Relaxed crystal structures

B4SeS3 (R-3m), relaxed in r2SCAN:
{"group": "R-3m", "cell": {"a": 6.21, "c": 21.791}, "sites": [["B", "6c", 0, 0, 0.0388], ["B", "18h", 0.4967, 0.5033, 0.0389], ["Se", "6c", 0, 0, 0.2496], ["S", "18h", 0.499, 0.501, 0.2571]]}

B3AsS2 (R3m), relaxed in r2SCAN:
{"group": "R3m", "cell": {"a": 3.183, "c": 29.206}, "sites": [["S", "3a", 0, 0, 0], ["B", "3a", 0, 0, 0.3616], ["B", "3a", 0, 0, 0.4199], ["As", "3a", 0, 0, 0.7785], ["B", "3a", 0, 0, 0.8484], ["S", "3a", 0, 0, 0.2092]]}

B4SeS3 (P-3m1), relaxed in r2SCAN:
{"group": "P-3m1", "cell": {"a": 6.211, "c": 7.387}, "sites": [["B", "2c", 0, 0, 0.1145], ["B", "6i", 0.4967, 0.5033, 0.1146], ["Se", "2d", "2/3", "1/3", 0.2472], ["S", "6i", 0.1676, 0.8324, 0.2249]]}

B5SeS4 (R-3m), relaxed in r2SCAN:
{"group": "R-3m", "cell": {"a": 3.099, "c": 108.188}, "sites": [["B", "6c", 0, 0, 0.0078], ["Se", "6c", 0, 0, 0.3499], ["S", "6c", 0, 0, 0.0525], ["B", "6c", 0, 0, 0.3934], ["B", "6c", 0, 0, 0.4091], ["S", "6c", 0, 0, 0.7501], ["S", "6c", 0, 0, 0.4516], ["B", "6c", 0, 0, 0.7926], ["B", "6c", 0, 0, 0.8083], ["S", "6c", 0, 0, 0.1492]]}

B5SeS4 (P-1), relaxed in r2SCAN:
{"group": "P-1", "cell": {"a": 5.359, "b": 8.186, "c": 7.477, "alpha": 85.48, "beta": 76.07, "gamma": 70.89}, "sites": [["B", "2i", 0.9613, 0.0065, 0.1166], ["B", "2i", 0.7628, 0.4013, 0.1146], ["B", "2i", 0.5488, 0.8001, 0.1193], ["B", "2i", 0.3645, 0.1994, 0.1141], ["B", "2i", 0.1665, 0.5927, 0.119], ["S", "2i", 0.2541, 0.003, 0.2293], ["S", "2i", 0.0591, 0.3959, 0.2292], ["Se", "2i", 0.8476, 0.8001, 0.2527], ["S", "2i", 0.6569, 0.2035, 0.2282], ["S", "2i", 0.4558, 0.5976, 0.2313]]}

B5SeS4 (C2/m), relaxed in r2SCAN:
{"group": "C2/m", "cell": {"a": 14.637, "b": 3.097, "c": 14.459, "beta": 113.14}, "sites": [["B", "4i", 0.0535, 0, 0.9903], ["B", "4i", 0.8521, 0, 0.5942], ["B", "4i", 0.656, 0, 0.1867], ["B", "4i", 0.4506, 0, 0.7933], ["B", "4i", 0.2596, 0, 0.3961], ["S", "4i", 0.0375, 0, 0.8501], ["S", "4i", 0.8443, 0, 0.4561], ["S", "4i", 0.6401, 0, 0.0468], ["S", "4i", 0.4373, 0, 0.6537], ["Se", "4i", 0.253, 0, 0.2486]]}

B5SeS4 (C2/m), relaxed in r2SCAN:
{"group": "C2/m", "cell": {"a": 28.595, "b": 3.092, "c": 7.263, "beta": 105.19}, "sites": [["B", "4i", 0.8044, 0, 0.1234], ["B", "4i", 0.7888, 0, 0.8802], ["B", "4i", 0.394, 0, 0.12], ["B", "4i", 0.3789, 0, 0.8789], ["B", "4i", 0.9691, 0, 0.971], ["S", "4i", 0.7499, 0, 0.2374], ["S", "4i", 0.3429, 0, 0.2453], ["S", "4i", 0.8419, 0, 0.756], ["S", "4i", 0.4409, 0, 0.8177], ["Se", "4i", 0.9411, 0, 0.2179]]}
